Relaxed point defects in InSiAs (Imm2)

Each is one defect in a periodic cell, named by the atoms that it adds and removes. Nearby atoms may have rearranged, and its site needn't be the most stable one. Unless it was free, the lattice is the bulk crystal's, which may come from another functional.

One interstitial H atom (As16HIn16Si16, charge +1), loosely relaxed in r2SCAN+rVV10:
49
Lattice="8.1587 0 -5.9422 -8.1587 0 -5.9422 0 12.4255 0" pbc="T T T"
H -0.002 1.307 -10.609
As 0 4.353 -10.512
As -0.001 8.238 -10.545
Si -0.002 12.311 -10.048
In -2.066 4.245 -8.876
In 2.066 4.244 -8.876
In -2.036 8.138 -8.892
In 2.033 8.137 -8.892
Si -2.083 12.381 -8.851
Si 2.081 12.382 -8.852
As -2.04 1.936 -7.56
As 2.039 1.936 -7.56
As -2.046 10.426 -7.542
As 2.044 10.426 -7.543
Si -6.122 6.223 -7.209
Si -2.033 6.198 -7.207
Si 2.033 6.198 -7.207
Si 6.121 6.223 -7.208
Si -4.081 6.219 -5.96
Si 4.08 6.218 -5.959
In -4.047 1.939 -5.863
In -0.001 1.941 -5.91
In 4.047 1.938 -5.863
Si -0.001 6.194 -5.942
In -4.088 10.444 -5.908
In 4.087 10.443 -5.908
In -0.001 10.456 -5.903
As 0 4.247 -4.594
As -4.091 4.27 -4.617
As 4.089 4.269 -4.616
As -4.086 8.146 -4.594
As -0.001 8.147 -4.605
As 4.084 8.145 -4.594
Si -4.081 12.388 -4.232
Si -0.001 12.414 -4.239
Si 4.08 12.387 -4.232
In -2.062 4.298 -2.974
In 2.061 4.296 -2.973
In -2.036 8.15 -2.961
In 2.034 8.15 -2.962
Si -2.038 12.388 -2.991
Si 2.037 12.389 -2.992
As -2.153 1.941 -1.682
As 2.152 1.94 -1.681
As -2.052 10.457 -1.636
As 2.051 10.458 -1.637
In -0.001 2.396 -0.371
Si 0 6.287 -0.007
In 0 10.525 -0.038

One interstitial H atom (As16HIn16Si16, charge -1), loosely relaxed in r2SCAN+rVV10:
49
Lattice="8.1587 0 -5.9422 -8.1587 0 -5.9422 0 12.4255 0" pbc="T T T"
In 0 2.077 -11.752
In 0 10.508 -11.848
As 0.004 4.486 -10.68
As 0.002 8.242 -10.486
Si 0 0.033 -10.185
In -1.939 4.235 -8.955
In 1.944 4.232 -8.952
In -2.062 8.11 -8.884
In 2.064 8.109 -8.884
Si -2.034 12.403 -8.916
Si 2.034 12.403 -8.916
As -2.038 1.938 -7.586
As 2.039 1.936 -7.584
As -2.044 10.441 -7.582
As 2.047 10.44 -7.582
Si -6.021 6.157 -7.267
Si 6.02 6.154 -7.265
Si -2.031 6.146 -7.217
Si 2.032 6.146 -7.216
Si -4.054 6.141 -5.959
Si 4.055 6.141 -5.958
Si 0 6.183 -5.951
In -4.082 1.928 -5.94
In 0 1.924 -5.926
In 4.085 1.925 -5.939
In 0.001 10.416 -5.927
In -4.091 10.467 -5.937
In 4.094 10.466 -5.937
As -4.109 8.138 -4.668
As 4.109 8.137 -4.665
As -4.09 4.212 -4.586
As 0.002 4.228 -4.596
As 4.093 4.211 -4.586
As -0.001 8.119 -4.586
Si 0.001 12.386 -4.26
Si -4.076 12.405 -4.238
Si 4.077 12.404 -4.238
In -2.102 8.115 -2.976
In 2.101 8.119 -2.977
Si -2.029 12.389 -2.977
Si 2.03 12.391 -2.977
In -2.052 4.186 -2.947
In 2.056 4.186 -2.945
As -2.001 1.897 -1.609
As 2.002 1.898 -1.607
As -2.031 10.436 -1.645
As 2.032 10.438 -1.644
H -0.001 7.929 -1.338
Si -0.001 6.707 -0.402

One interstitial H atom (As32HIn32Si32, atomic moments summing to 0.5 μB), relaxed in r2SCAN+rVV10:
97
Lattice="8.1587 0 -11.8843 8.1587 0 11.8843 8.1587 -12.4255 0" pbc="T T T"
Si 16.316 -12.411 -10.208
In 14.305 -8.161 -8.946
In 10.193 -4.246 -8.913
As 14.279 -10.461 -7.611
As 10.194 -1.941 -7.602
Si 10.195 -6.205 -7.231
Si 14.28 -6.22 -7.24
In 16.316 -10.47 -5.952
Si 12.243 -6.206 -5.984
In 12.239 -1.939 -5.956
In 12.248 -10.463 -5.949
In 8.158 -1.957 -5.942
As 12.25 -4.247 -4.653
As 12.248 -8.154 -4.636
As 16.316 -8.164 -4.637
As 8.158 -4.258 -4.619
Si 12.239 -12.418 -4.261
Si 16.317 -12.424 -4.261
Si 20.394 -12.418 -4.261
In 10.206 -8.179 -2.987
In 14.284 -8.166 -2.973
In 18.348 -8.166 -2.973
In 6.094 -4.258 -2.986
In 10.221 -4.26 -2.983
In 14.274 -4.247 -2.978
Si 6.119 -0.001 -3.001
Si 10.197 -0.001 -3.001
As 10.191 -10.468 -1.652
As 14.277 -10.472 -1.662
As 18.356 -10.472 -1.661
As 6.119 -1.954 -1.658
As 10.195 -1.954 -1.659
As 14.273 -1.944 -1.66
H 8.121 -4.989 -1.416
Si 6.033 -6.223 -1.289
Si 10.281 -6.223 -1.29
Si 14.296 -6.205 -1.292
Si 18.333 -6.205 -1.292
Si 8.159 -6.074 -0.156
In 12.239 -10.465 -0.005
In 16.316 -10.452 -0.005
In 20.394 -10.465 -0.005
In 8.158 -10.424 0.024
Si 12.287 -6.219 -0.011
Si 16.315 -6.198 -0.023
Si 20.342 -6.218 -0.01
In 4.08 -1.952 -0.003
In 12.234 -1.953 -0.003
In 8.157 -1.948 0.002
In 16.316 -1.937 -0.008
As 12.247 -8.169 1.323
As 16.316 -8.152 1.314
As 20.386 -8.168 1.322
As 8.158 -8.091 1.258
As 4.069 -4.257 1.316
As 12.245 -4.257 1.315
As 8.156 -4.23 1.332
As 16.315 -4.243 1.311
Si 12.237 -12.421 1.683
Si 16.316 -12.405 1.677
Si 20.396 -12.421 1.682
Si 10.195 -12.416 2.939
Si 14.279 -12.416 2.938
Si 18.354 -12.417 2.938
Si 22.438 -12.416 2.939
In 10.17 -8.162 2.939
In 14.282 -8.169 2.98
In 18.35 -8.169 2.979
In 6.114 -4.256 2.971
In 10.2 -4.257 2.97
In 14.28 -4.246 2.972
As 10.195 -10.461 4.275
As 14.278 -10.471 4.293
As 18.355 -10.471 4.293
As 6.119 -1.944 4.275
As 10.195 -1.945 4.275
As 14.28 -1.941 4.282
Si 10.193 -6.22 4.643
Si 14.278 -6.206 4.654
In 12.227 -10.464 5.936
In 16.317 -10.469 5.949
Si 8.158 -6.21 5.907
Si 12.231 -6.206 5.901
Si 16.317 -6.199 5.913
In 8.157 -1.954 5.935
In 12.234 -1.939 5.928
As 12.226 -8.153 7.249
As 12.222 -4.247 7.231
As 16.318 -8.151 7.256
As 8.157 -4.258 7.251
Si 8.158 0.001 7.627
Si 14.276 -12.416 8.884
Si 18.358 -12.417 8.883
In 14.272 -8.179 8.893
In 10.197 -4.248 8.906
As 14.284 -10.465 10.233
As 10.2 -1.944 10.224

One interstitial Ag atom (AgAs32In32Si32, charge +1), relaxed in r2SCAN+rVV10:
97
Lattice="8.1587 0 -11.8843 8.1587 0 11.8843 8.1587 -12.4255 0" pbc="T T T"
Si 16.27 -12.421 -10.167
Si 18.358 -12.421 -8.889
In 14.263 -8.165 -8.907
In 10.198 -4.264 -8.896
As 14.274 -10.467 -7.593
As 10.199 -1.964 -7.583
Si 10.198 -6.22 -7.222
Si 14.278 -6.212 -7.228
Si 12.241 -6.207 -5.972
In 12.233 -10.465 -5.942
In 16.311 -10.465 -5.935
In 8.153 -1.956 -5.935
In 12.245 -1.954 -5.936
As 12.249 -8.159 -4.633
As 16.319 -8.16 -4.627
As 8.161 -4.261 -4.628
As 12.236 -4.261 -4.628
Si 12.245 -12.423 -4.267
Si 16.32 -12.423 -4.259
Si 20.395 -12.424 -4.258
Si 14.278 -12.424 -3.006
Si 18.357 -12.424 -3
In 14.282 -8.155 -2.974
In 18.357 -8.181 -2.973
In 10.198 -8.075 -3.012
In 6.124 -4.266 -2.974
In 14.273 -4.266 -2.975
In 10.199 -4.243 -2.974
As 14.31 -10.469 -1.673
As 18.358 -10.476 -1.66
As 10.198 -10.422 -1.703
As 6.152 -1.952 -1.673
As 14.245 -1.952 -1.674
As 10.199 -1.947 -1.661
Si 6.12 -6.21 -1.282
Si 10.198 -6.186 -1.274
Si 14.277 -6.21 -1.283
Si 18.357 -6.237 -1.273
In 16.333 -10.468 0.003
In 20.383 -10.466 0.003
In 8.081 -10.392 0.002
In 12.316 -10.391 0.003
Si 8.156 -6.197 -0.027
Si 12.241 -6.197 -0.027
Si 16.315 -6.224 -0.027
In 4.158 -2.031 0.002
In 8.175 -1.953 0.004
In 12.223 -1.953 0.003
In 16.237 -2.03 0.003
Ag 2.042 -0.011 0.134
As 16.32 -8.169 1.316
As 20.395 -8.169 1.317
As 8.159 -8.131 1.339
As 12.237 -8.131 1.339
As 4.078 -4.29 1.339
As 8.161 -4.252 1.317
As 12.236 -4.252 1.316
As 16.318 -4.29 1.339
Si 12.286 -12.421 1.718
Si 16.333 -12.423 1.682
Si 20.383 -12.423 1.681
Si 14.326 -12.424 2.97
Si 18.358 -12.423 2.952
Si 22.39 -12.424 2.97
In 10.198 -8.155 2.988
In 14.293 -8.164 2.977
In 18.357 -8.169 2.973
In 6.134 -4.259 2.977
In 10.199 -4.251 2.973
In 14.262 -4.257 2.978
As 10.199 -10.455 4.303
As 14.282 -10.466 4.291
As 18.358 -10.471 4.286
As 6.123 -1.956 4.291
As 14.274 -1.955 4.292
As 10.199 -1.949 4.286
Si 10.198 -6.2 4.663
Si 14.278 -6.211 4.656
In 12.246 -10.467 5.95
In 16.324 -10.464 5.942
Si 8.156 -6.214 5.912
Si 12.242 -6.214 5.912
Si 16.315 -6.207 5.912
In 8.165 -1.957 5.942
In 12.232 -1.956 5.942
As 12.236 -8.16 7.257
As 16.305 -8.159 7.252
As 8.147 -4.263 7.25
As 12.25 -4.263 7.25
Si 16.311 -12.423 7.616
Si 14.278 -12.423 8.877
In 14.272 -8.155 8.91
In 10.199 -4.352 8.869
Si 10.198 0.001 8.851
As 14.246 -10.469 10.21
As 10.197 -2.004 10.177
Si 12.241 -6.224 11.857

One interstitial Ag atom (AgAs32In32Si32, atomic moments summing to 0.4 μB), relaxed in r2SCAN+rVV10:
97
Lattice="8.1587 0 -11.8843 8.1587 0 11.8843 8.1587 -12.4255 0" pbc="T T T"
Ag 10.171 -2.052 -10.373
Si 8.149 0 -10.217
In 14.277 -8.175 -8.938
In 10.196 -4.378 -8.844
As 14.276 -10.472 -7.623
As 10.182 -1.928 -7.551
Si 14.273 -6.223 -7.251
Si 10.19 -6.318 -7.197
In 12.244 -10.455 -5.967
Si 12.244 -6.236 -5.98
In 16.3 -10.429 -5.947
In 8.112 -1.955 -5.932
In 12.246 -1.956 -5.929
As 8.161 -4.277 -4.656
As 12.216 -4.279 -4.654
As 12.239 -8.17 -4.624
As 16.301 -8.142 -4.625
Si 12.23 -12.412 -4.296
Si 16.312 -12.397 -4.29
Si 20.379 -12.394 -4.291
Si 14.275 -12.393 -3.052
Si 18.346 -12.411 -3.025
In 10.192 -8.166 -2.978
In 14.27 -8.169 -2.961
In 18.349 -8.162 -2.982
In 6.115 -4.297 -3.02
In 10.188 -4.258 -2.984
In 14.265 -4.3 -3.023
As 6.213 -1.957 -1.764
As 14.152 -1.958 -1.769
As 10.184 -10.48 -1.688
As 14.261 -10.48 -1.664
As 18.343 -10.468 -1.674
As 10.188 -1.944 -1.689
Si 6.113 -6.209 -1.296
Si 10.19 -6.21 -1.302
Si 14.269 -6.207 -1.295
Si 18.349 -6.205 -1.306
In 4.215 -1.925 -0.134
In 16.148 -1.927 -0.142
In 8.156 -10.469 -0.022
In 12.214 -10.465 -0.025
In 16.303 -10.471 -0.019
In 20.383 -10.47 -0.018
Si 8.153 -6.207 -0.047
Si 12.228 -6.203 -0.046
Si 16.311 -6.216 -0.047
In 8.177 -1.953 -0.006
In 12.196 -1.953 -0.001
As 8.156 -8.161 1.288
As 12.225 -8.158 1.286
As 16.302 -8.166 1.293
As 20.393 -8.165 1.291
As 4.079 -4.254 1.293
As 8.152 -4.258 1.301
As 12.233 -4.257 1.305
As 16.306 -4.255 1.293
Si 12.222 -12.42 1.668
Si 16.306 -12.422 1.664
Si 20.384 -12.42 1.668
Si 14.266 -12.422 2.917
Si 22.425 -12.424 2.921
In 14.262 -8.171 2.947
In 18.348 -8.21 2.935
In 10.193 -8.12 2.944
Si 10.185 -0.004 2.926
Si 10.186 -12.344 2.986
In 6.116 -4.261 2.959
In 14.273 -4.255 2.962
In 10.191 -4.24 2.961
As 14.261 -10.47 4.259
As 18.35 -10.485 4.275
As 10.188 -10.38 4.311
As 6.092 -1.95 4.259
As 10.177 -1.944 4.272
As 14.258 -1.949 4.267
Si 10.191 -6.193 4.643
Si 14.265 -6.22 4.634
In 16.296 -10.456 5.913
In 12.24 -10.427 5.933
Si 8.15 -6.208 5.895
Si 12.231 -6.21 5.898
Si 16.294 -6.235 5.904
In 12.218 -1.953 5.922
In 8.127 -1.949 5.914
As 8.154 -4.254 7.23
As 12.223 -4.258 7.235
As 16.305 -8.171 7.257
As 12.24 -8.145 7.262
Si 16.299 -12.414 7.586
Si 14.256 -12.393 8.831
Si 18.345 -12.418 8.828
In 14.276 -8.172 8.922
In 10.187 -4.241 8.897
As 14.265 -10.482 10.221
As 10.182 -1.927 10.189
Si 12.229 -6.214 11.836

One interstitial Cl atom (As16ClIn16Si16, charge -1), relaxed in r2SCAN+rVV10:
49
Lattice="8.1587 0 -5.9422 -8.1587 0 -5.9422 0 12.4255 0" pbc="T T T"
As 0.033 4.244 -10.558
As -0.062 8.087 -10.603
Si -0.082 0.055 -10.209
Si 2.042 12.298 -8.985
Si -2.062 0.075 -8.937
In 2.041 4.208 -8.859
In -2.014 4.254 -8.929
In -2.042 8.088 -8.925
In 2.037 8.105 -8.912
As -1.945 10.46 -7.711
As 2.044 1.88 -7.606
As -2.048 1.985 -7.561
As 2.042 10.433 -7.439
Si -6.12 6.221 -7.241
Si -2.026 6.177 -7.222
Si 2.039 6.174 -7.21
Si 6.106 6.17 -7.225
In 0.022 1.968 -5.955
In 4.066 1.971 -5.954
Si -4.067 6.166 -5.98
Si 0.005 6.208 -5.953
Si 4.074 6.212 -5.955
In -3.902 10.499 -5.999
In 7.982 10.508 -6.005
In -8.126 1.969 -5.942
In -4.102 1.965 -5.945
In -0.034 10.491 -5.893
In 4.114 10.493 -5.889
As -4.019 8.083 -4.652
As -4.111 4.242 -4.619
As -0.001 4.26 -4.609
As 4.083 4.265 -4.61
As 0.003 8.158 -4.613
As 4.075 8.159 -4.613
Cl -6.122 10.371 -4.512
Si -0.011 0.04 -4.265
Si 4.093 0.044 -4.263
Si -3.995 0.052 -4.268
Si 2.041 12.421 -3.063
Si -2.016 0.071 -2.997
In -2.065 4.245 -2.988
In 2.041 4.271 -2.96
In -2.036 8.086 -2.98
In 2.039 8.217 -2.949
As -2.136 10.458 -1.768
As 2.043 1.944 -1.687
As 2.042 10.536 -1.683
As -2.025 1.979 -1.617
Si -0.015 6.164 -0.04

One interstitial Cl atom (As16ClIn16Si16, charge +1), relaxed in r2SCAN+rVV10:
49
Lattice="8.1587 0 -5.9422 -8.1587 0 -5.9422 0 12.4255 0" pbc="T T T"
In 0.075 2.01 -11.779
In 0.007 10.504 -11.792
As 0.048 8.144 -10.596
As 0.047 4.304 -10.513
Si 0.038 0.049 -10.143
In -1.969 8.051 -8.965
Si -2.036 12.406 -8.953
In -2.027 4.21 -8.927
In 2.084 4.327 -8.879
In 2.041 8.193 -8.902
Si 1.966 0.177 -8.728
As -1.893 10.409 -7.683
As -2.017 1.907 -7.594
As 2.015 10.525 -7.546
As 1.982 2.105 -7.421
Si -6.121 6.128 -7.244
Si -2.034 6.128 -7.246
Si 2.058 6.261 -7.197
Si 6.103 6.259 -7.197
In -4.08 9.624 -6.607
In -4.077 1.833 -6.029
Si -4.077 5.96 -6.007
Si -0.013 6.193 -5.983
In 4.081 1.974 -5.865
Si 4.081 6.24 -5.926
In 4.078 10.466 -5.925
In -0.074 2.013 -5.837
In -0.006 10.502 -5.848
As -4.078 7.833 -4.657
As -0.045 8.144 -4.651
As -4.078 4.069 -4.617
As -0.044 4.306 -4.572
As 4.081 4.28 -4.596
As 4.08 8.174 -4.579
Cl -4.078 10.758 -4.31
Si -0.036 0.05 -4.202
Si 4.081 12.408 -4.248
Si -4.079 0.394 -3.898
In 2.031 4.212 -2.986
In 1.971 8.052 -3.02
In -2.039 8.193 -2.958
Si 2.039 12.409 -3.011
In -2.081 4.325 -2.938
Si -1.965 0.176 -2.788
As 2.02 1.91 -1.651
As 1.893 10.411 -1.742
As -2.016 10.526 -1.604
As -1.98 2.103 -1.481
Si 0.016 6.191 -0.04

One interstitial Cl atom (As16ClIn16Si16, atomic moments summing to 0.4 μB), loosely relaxed in r2SCAN+rVV10:
49
Lattice="8.1587 0 -5.9422 -8.1587 0 -5.9422 0 12.4255 0" pbc="T T T"
In 0.09 2.008 -11.787
In 0.021 10.51 -11.809
As 0.051 8.149 -10.603
As 0.055 4.299 -10.5
Si 0.045 0.045 -10.146
Si -2.026 0.003 -8.956
In -2.03 4.257 -8.925
In 2.1 4.299 -8.868
In -1.954 8.125 -8.937
In 2.022 8.175 -8.873
Si 1.977 0.152 -8.735
As -1.927 10.479 -7.652
As -2.033 1.945 -7.614
As 2.018 10.513 -7.546
As 1.977 2.079 -7.418
Si -6.114 6.178 -7.24
Si -2.044 6.174 -7.244
Si 2.041 6.242 -7.19
Si 6.119 6.237 -7.188
In -4.085 9.357 -6.712
In -4.079 1.796 -6.036
Si -4.078 5.984 -5.979
Si -0.028 6.187 -5.982
In 4.081 1.973 -5.866
Si 4.079 6.251 -5.938
In -0.018 10.52 -5.867
In 4.077 10.458 -5.92
In -0.096 2.019 -5.846
As -0.05 8.157 -4.666
As -4.08 4.049 -4.631
As -0.049 4.308 -4.557
As 4.081 4.289 -4.605
As 4.08 8.171 -4.568
As -4.069 7.804 -4.543
Cl -4.087 10.747 -4.42
Si -0.036 0.056 -4.205
Si 4.083 12.416 -4.249
Si -4.074 0.366 -3.909
Si 2.031 0.012 -3.017
In 2.035 4.259 -2.978
In 1.952 8.12 -3.003
In -2.1 4.299 -2.931
In -2.009 8.174 -2.922
Si -1.969 0.146 -2.796
As 2.031 1.947 -1.666
As 1.921 10.478 -1.723
As -2.018 10.511 -1.598
As -1.977 2.076 -1.481
Si 0.028 6.181 -0.037

One interstitial Ni atom (As16In16NiSi16, charge +2, atomic moments summing to 1.3 μB), loosely relaxed in r2SCAN+rVV10:
49
Lattice="8.1587 0 -5.9422 -8.1587 0 -5.9422 0 12.4255 0" pbc="T T T"
In 0.008 1.972 -11.873
In 0.021 10.459 -11.798
As 0.001 4.265 -10.566
As -0.019 8.134 -10.562
Si -0.01 0.026 -10.198
Si -2.034 0.008 -8.913
Si 2.021 0.029 -8.912
In -2.041 4.286 -8.923
In 2.01 4.255 -8.898
In -2.045 8.14 -8.898
In 2.033 8.089 -8.934
Ni 4.082 11.282 -8.541
As -2.006 1.976 -7.607
As 2.047 1.961 -7.577
As 2.021 10.418 -7.625
As -1.994 10.474 -7.588
Si -6.114 6.207 -7.219
Si -2.046 6.204 -7.216
Si 2.038 6.189 -7.216
Si 6.123 6.199 -7.217
In -4.083 2.109 -6.041
Si -4.081 6.215 -5.964
Si -0.005 6.204 -5.974
Si 4.081 6.197 -5.973
In -4.079 10.432 -5.995
In -0.008 1.975 -5.926
In 4.083 1.956 -5.924
In -0.017 10.469 -5.863
In 4.076 10.455 -5.833
As -4.082 4.296 -4.577
As 0.001 4.272 -4.622
As 4.084 4.264 -4.622
As 0.018 8.144 -4.625
As 4.077 8.13 -4.609
As -4.079 8.167 -4.623
Si -4.08 0.116 -4.4
Si 0.012 0.027 -4.251
Si 4.081 0.025 -4.229
Si -2.027 0.046 -2.971
Si 2.038 0.014 -2.971
In -2.017 4.266 -2.963
In 2.046 4.291 -2.987
In -2.03 8.1 -2.989
In 2.04 8.148 -2.952
As 2.008 1.984 -1.671
As -2.019 10.433 -1.679
As -2.043 1.976 -1.636
As 1.992 10.481 -1.645
Si 0.005 6.201 -0.033

One interstitial Ni atom (As16In16NiSi16, charge +4), loosely relaxed in r2SCAN+rVV10:
49
Lattice="8.1587 0 -5.9422 -8.1587 0 -5.9422 0 12.4255 0" pbc="T T T"
In 0.025 10.422 -11.811
As -0.046 8.116 -10.576
As -0.022 4.255 -10.517
Si -0.112 0.047 -10.239
Si 1.92 0.17 -8.979
In -2.075 4.219 -8.877
In 2.028 4.313 -8.93
In -2.057 8.072 -8.884
In 1.957 8.101 -8.888
Si -2.067 12.401 -8.898
As 2.236 10.548 -7.796
As 2.042 2.043 -7.594
As -1.965 10.415 -7.626
As -1.984 1.889 -7.53
Si -2.029 6.147 -7.194
Si -6.111 6.16 -7.192
Si 2.056 6.187 -7.195
Si 6.119 6.195 -7.194
In -4.077 10.431 -6.06
In -4.081 1.938 -6.021
Si -4.07 6.054 -5.977
Si 0.01 6.168 -5.958
In 0.058 2.018 -5.915
In 4.071 1.951 -5.943
In 8.091 2.01 -5.926
Si 4.086 6.199 -5.946
In -0.034 10.438 -5.866
In 4.073 10.495 -5.794
As -4.065 8.084 -4.664
As -4.076 4.166 -4.578
As 4.088 4.236 -4.622
As 0.034 4.27 -4.569
As 0.062 8.125 -4.641
As 4.086 8.145 -4.611
Si 0.082 0.053 -4.284
Si 4.065 0.059 -4.195
Si -4.093 12.169 -4.088
Ni -4.079 9.968 -3.279
Si -1.958 0.187 -3.032
In -2.022 4.323 -2.992
Si 2.041 12.408 -2.951
In 2.092 4.229 -2.939
In -1.929 8.118 -2.937
In 2.069 8.085 -2.944
As -2.248 10.562 -1.847
As 1.965 10.423 -1.676
As 1.983 1.899 -1.588
As -2.058 2.059 -1.65
Si 0.004 6.16 -0.012

One interstitial Ni atom (As16In16NiSi16, charge +3, atomic moments summing to 0.8 μB), loosely relaxed in r2SCAN+rVV10:
49
Lattice="8.1587 0 -5.9422 -8.1587 0 -5.9422 0 12.4255 0" pbc="T T T"
In -0.003 10.426 -11.838
As -0.038 8.124 -10.575
As -0.015 4.247 -10.525
Si -0.071 0.028 -10.236
Si 1.959 0.112 -8.958
Si -2.048 0.01 -8.918
In -2.07 4.229 -8.889
In 2.039 4.284 -8.926
In -2.052 8.106 -8.873
In 1.976 8.109 -8.885
As 2.174 10.524 -7.708
As -2.023 1.925 -7.55
As 2.03 2.007 -7.586
As -1.973 10.453 -7.627
Si -6.111 6.17 -7.199
Si -2.031 6.16 -7.205
Si 2.056 6.185 -7.206
Si 6.118 6.19 -7.2
In -4.08 10.467 -6.062
In -4.083 1.85 -5.961
In 4.071 1.941 -5.951
Si -4.07 6.072 -5.967
Si 0.008 6.164 -5.961
In 0.02 1.996 -5.929
In 8.128 1.988 -5.937
Si 4.085 6.193 -5.95
In -0.007 10.439 -5.889
In 4.074 10.485 -5.794
As -4.071 8.124 -4.683
As -4.073 4.16 -4.596
As 4.089 4.232 -4.626
As 0.03 4.259 -4.577
As 0.046 8.126 -4.642
As 4.085 8.137 -4.607
Si 0.049 0.034 -4.286
Si 4.068 0.052 -4.206
Si -4.09 12.273 -4.155
Ni -4.079 10.018 -3.238
Si 2.028 0.015 -2.973
Si -1.986 0.115 -3.01
In 2.087 4.239 -2.951
In -2.027 4.292 -2.985
In -1.961 8.114 -2.939
In 2.056 8.111 -2.938
As -2.177 10.527 -1.757
As 1.97 10.456 -1.682
As 2.02 1.932 -1.608
As -2.044 2.016 -1.645
Si 0.005 6.162 -0.012

One interstitial Ni atom (As32In32NiSi32), relaxed in r2SCAN+rVV10:
97
Lattice="8.1587 0 -11.8843 8.1587 0 11.8843 8.1587 -12.4255 0" pbc="T T T"
Si 8.178 -0.01 -10.189
In 14.277 -8.178 -8.919
In 10.2 -4.279 -8.921
As 14.279 -10.478 -7.601
As 10.16 -1.98 -7.594
Si 10.199 -6.228 -7.233
Si 14.275 -6.227 -7.233
In 12.237 -10.474 -5.951
Si 12.237 -6.23 -5.977
In 16.32 -10.447 -5.95
In 12.235 -1.981 -5.868
In 8.142 -1.933 -5.884
As 12.237 -8.174 -4.629
As 16.322 -8.148 -4.629
As 8.167 -4.262 -4.626
As 12.237 -4.293 -4.616
Si 4.078 -0.003 -4.267
Si 16.323 -12.383 -4.243
Si 20.395 -12.408 -4.244
Si 14.274 -12.418 -3.004
Si 18.36 -12.408 -2.982
In 10.193 -8.159 -2.98
In 14.282 -8.159 -2.98
In 18.362 -8.165 -2.972
In 6.121 -4.263 -2.982
In 10.195 -4.25 -2.961
In 14.279 -4.25 -2.961
As 10.187 -10.464 -1.663
As 14.287 -10.464 -1.663
As 6.134 -1.957 -1.685
As 10.194 -1.942 -1.653
As 14.278 -1.942 -1.653
As 18.351 -10.461 -1.639
Si 6.117 -6.211 -1.29
Si 10.198 -6.211 -1.286
Si 14.276 -6.211 -1.286
Si 18.358 -6.211 -1.289
In 4.078 -1.953 -0.052
In 8.165 -10.477 0.018
In 16.308 -10.477 0.018
In 20.395 -10.462 0.008
In 12.237 -10.355 -0.034
Si 8.157 -6.213 -0.034
Si 12.238 -6.185 -0.028
Si 16.318 -6.213 -0.034
In 8.147 -1.954 0.002
In 16.325 -1.955 0.002
In 12.236 -1.938 0.001
As 8.158 -8.16 1.31
As 16.316 -8.16 1.31
As 20.395 -8.153 1.311
As 12.237 -8.113 1.339
As 8.158 -4.265 1.31
As 16.317 -4.266 1.31
As 4.079 -4.242 1.306
As 12.238 -4.239 1.319
Si 12.238 -12.365 1.55
Si 20.396 -12.419 1.695
Si 8.137 -0.011 1.696
Si 10.23 -12.394 2.93
Si 14.244 -12.395 2.931
Si 10.188 -0.002 2.94
Si 14.287 -0.002 2.94
In 18.355 -8.178 2.965
In 10.183 -8.147 2.977
In 14.292 -8.147 2.977
In 6.116 -4.278 2.963
In 10.194 -4.249 2.97
In 14.282 -4.249 2.97
Ni 4.074 -1.051 3.474
As 18.353 -10.478 4.283
As 10.189 -10.447 4.276
As 14.283 -10.447 4.275
As 6.151 -1.979 4.291
As 10.177 -1.949 4.291
As 14.295 -1.949 4.292
Si 10.198 -6.196 4.659
Si 14.276 -6.196 4.66
In 12.236 -10.478 5.918
In 16.311 -10.447 5.934
Si 8.155 -6.205 5.908
Si 12.237 -6.214 5.917
Si 16.32 -6.205 5.908
In 12.236 -1.963 5.931
In 8.172 -1.933 5.999
As 12.237 -8.171 7.252
As 16.311 -8.148 7.255
As 8.148 -4.262 7.258
As 12.237 -4.263 7.255
Si 16.308 -12.384 7.641
Si 14.272 -12.408 8.902
Si 18.359 -12.418 8.88
In 14.271 -8.165 8.912
In 10.194 -4.263 8.902
As 14.28 -10.461 10.245
As 10.18 -1.957 10.2
Si 12.238 -6.201 11.855
